Relaxed structures from a DFT study of the aqueous cleavage of the Si-N bond of SiF3-N(SiH3)2 (a cluster model of silicon nitride) by NH2O⁻; 3 further explicit waters

They can include metastable forms and fragments. Learned potentials proposed many of the starting structures.

The reactants' complex (3 F, 14 H, 2 N, 4 O and 3 Si atoms, charge -1, singlet), relaxed in B3LYP-D4 in a continuum of water:
26
pbc="F F F"
F -0.457 -1.224 -0.939
Si 0.498 -0.118 -0.313
F -0.319 0.699 0.777
F 1.631 -0.926 0.455
N 1.108 0.942 -1.468
Si 1.121 2.695 -1.219
Si 1.757 0.357 -3.007
O -0.869 -2.134 2.113
N -1.101 -1.26 3.232
O -1.881 -4.381 2.716
O -2.209 1.028 -2.08
O 1.533 0.072 3.716
H 1.905 3.253 -2.344
H -0.257 3.237 -1.248
H 1.757 3.022 0.076
H 3.163 0.792 -3.158
H 1.677 -1.122 -2.981
H 0.952 0.898 -4.126
H -1.7 -0.511 2.872
H -2.482 0.195 -2.522
H -1.27 -3.051 2.394
H -1.335 -4.837 3.372
H -1.959 1.679 -2.772
H -2.977 1.384 -1.582
H -0.189 -0.809 3.428
H 1.903 0.121 4.609

The products' complex (3 F, 14 H, 2 N, 4 O and 3 Si atoms, charge -1, singlet), relaxed in B3LYP-D4 in a continuum of water:
26
pbc="F F F"
F 1.165 -0.755 2.044
Si 1.1 -1.989 0.878
F 1.077 -3.204 -0.3
F 2.344 -2.753 1.63
N -0.06 1.696 0.285
Si 0.512 3.094 -0.561
Si -1.08 1.637 1.684
O 1.467 -0.793 -0.258
N 1.379 -0.989 -1.675
O -1.178 0.009 -1.973
O -2.41 -2.162 -0.724
O -0.459 -2.403 1.315
H -0.578 4.1 -0.593
H 0.889 2.71 -1.944
H 1.703 3.727 0.069
H -1.783 0.333 1.745
H -0.355 1.831 2.969
H -2.074 2.733 1.558
H 1.595 -1.974 -1.858
H 2.163 -0.445 -2.048
H -0.258 -0.383 -2.007
H -1.094 0.673 -1.261
H -2.033 -1.383 -1.195
H -1.767 -2.322 -0.003
H -0.821 -1.86 2.032
H 0.556 0.873 0.191

An intermediate (3 F, 14 H, 2 N, 4 O and 3 Si atoms, charge -1, singlet), relaxed in B3LYP-D4 in a continuum of water:
26
pbc="F F F"
F 1.529 1.986 0.954
Si 1.614 0.368 0.375
F 1.793 -1.25 -0.195
F 3.25 0.424 0.586
N 0.928 0.855 -1.164
Si 0.38 2.497 -1.363
Si 0.813 -0.319 -2.447
O -1.414 -2.919 0.852
N -0.29 -2.688 1.701
O -1.607 1.23 2.035
O -2.487 -0.533 0.126
O 0.693 -0.126 1.67
H -0.654 2.895 -0.375
H -0.255 2.601 -2.704
H 1.476 3.5 -1.335
H -0.115 -1.438 -2.145
H 0.26 0.376 -3.641
H 2.125 -0.878 -2.857
H 0.445 -3.314 1.36
H -0.552 -3.038 2.628
H -1.503 2.113 1.649
H -0.705 0.817 1.97
H -1.743 -2.021 0.591
H -2.231 0.159 0.787
H -2.121 -0.22 -0.715
H 0.371 -1.078 1.66

An intermediate (3 F, 14 H, 2 N, 4 O and 3 Si atoms, charge -1, singlet), relaxed in B3LYP-D4 in a continuum of water:
26
pbc="F F F"
F 1.05 -1.656 -1.128
Si 0.128 -0.356 -0.765
F 1.521 0.615 -0.808
F -1.189 -1.394 -0.494
N -0.695 0.561 -1.975
Si -2.332 0.117 -2.421
Si 0.121 1.921 -2.725
O 0.693 -0.724 1.837
N -0.053 0.164 1.023
O 0.46 0.085 4.37
O -0.745 -2.988 2.056
O 3.281 -0.027 1.601
H -2.415 -1.254 -2.978
H -3.276 0.238 -1.285
H -2.777 1.059 -3.477
H 1.361 1.517 -3.429
H 0.442 2.991 -1.75
H -0.803 2.494 -3.733
H 0.561 -0.212 3.421
H -1.036 0.15 1.329
H -1.221 -2.986 1.212
H 1.203 0.688 4.518
H -0.19 -2.162 2.003
H 0.284 1.124 1.182
H 3.297 0.346 0.707
H 2.331 -0.309 1.71

An intermediate (3 F, 14 H, 2 N, 4 O and 3 Si atoms, charge -1, singlet), relaxed in B3LYP-D4 in a continuum of water:
26
pbc="F F F"
F 1.557 -0.231 -1.95
Si 0.848 0.052 -0.438
F 1.864 1.403 -0.14
F -0.215 -1.269 -0.594
N -0.459 1.192 -1.12
Si -1.832 0.449 -1.882
Si 0.04 2.797 -1.559
O -1.02 1.258 1.497
N 0.07 0.358 1.411
O 1.355 -3.248 1.688
O -0.967 -2.14 2.624
O 1.965 -1.001 0.405
H -2.659 1.514 -2.513
H -1.487 -0.509 -2.965
H -2.715 -0.245 -0.911
H 1.223 2.844 -2.458
H 0.321 3.651 -0.377
H -1.073 3.455 -2.297
H 2.798 -0.57 0.636
H 0.806 0.725 2.022
H -1.709 -2.428 2.072
H 1.246 -3.943 1.022
H -0.187 -2.649 2.29
H -0.255 -0.535 1.822
H 1.614 -2.43 1.174
H -1.127 1.501 0.538

An intermediate (3 F, 14 H, 2 N, 4 O and 3 Si atoms, charge -1, singlet), relaxed in B3LYP-D4 in a continuum of water:
26
pbc="F F F"
F 0.209 -2.85 1.169
Si -0.317 -1.627 0.089
F -0.365 -2.783 -1.178
F -1.951 -2.002 0.508
N -0.964 -0.242 -0.988
Si -2.64 -0.27 -1.413
Si 0.204 0.602 -1.948
O -0.185 -0.538 1.582
N -0.768 0.722 1.533
O 1.467 2.29 2.067
O 3.017 0.29 1.092
O 1.348 -1.199 -0.317
H -3.528 0.104 -0.279
H -3.124 -1.562 -1.965
H -2.889 0.747 -2.475
H 1.134 1.437 -1.146
H -0.534 1.568 -2.816
H 0.998 -0.234 -2.887
H -0.049 1.438 1.808
H -1.074 0.882 0.546
H 1.675 2.386 3.008
H 2.09 1.591 1.732
H 2.389 -0.282 0.558
H 3.673 0.609 0.455
H 1.765 -1.849 -0.897
H -1.582 0.773 2.16

An intermediate (3 F, 14 H, 2 N, 4 O and 3 Si atoms, charge -1, singlet), relaxed in B3LYP-D4 in a continuum of water:
26
pbc="F F F"
F 1.68 1.214 -0.677
Si 0.307 1.343 0.325
F -0.334 2.529 -0.697
F 1.078 2.476 1.315
N -0.519 -0.047 -1.004
Si -0.579 -1.694 -0.296
Si 0.19 0.031 -2.649
O 0.964 -0.058 1.219
N 0.549 -0.193 2.579
O 3.356 -1.207 0.817
O -3.36 0.744 -0.17
O -1.168 1.322 1.228
H 0.758 -2.314 -0.334
H -1.464 -2.485 -1.194
H -1.195 -1.689 1.041
H -0.757 -0.666 -3.557
H 1.465 -0.712 -2.652
H 0.344 1.42 -3.111
H 0.517 -1.202 2.751
H 1.322 0.166 3.149
H -2.615 1.023 0.43
H 3.198 -1.877 0.137
H -1.503 0.262 -1.075
H -3.706 1.569 -0.541
H -1.004 0.8 2.041
H 2.476 -0.756 0.925
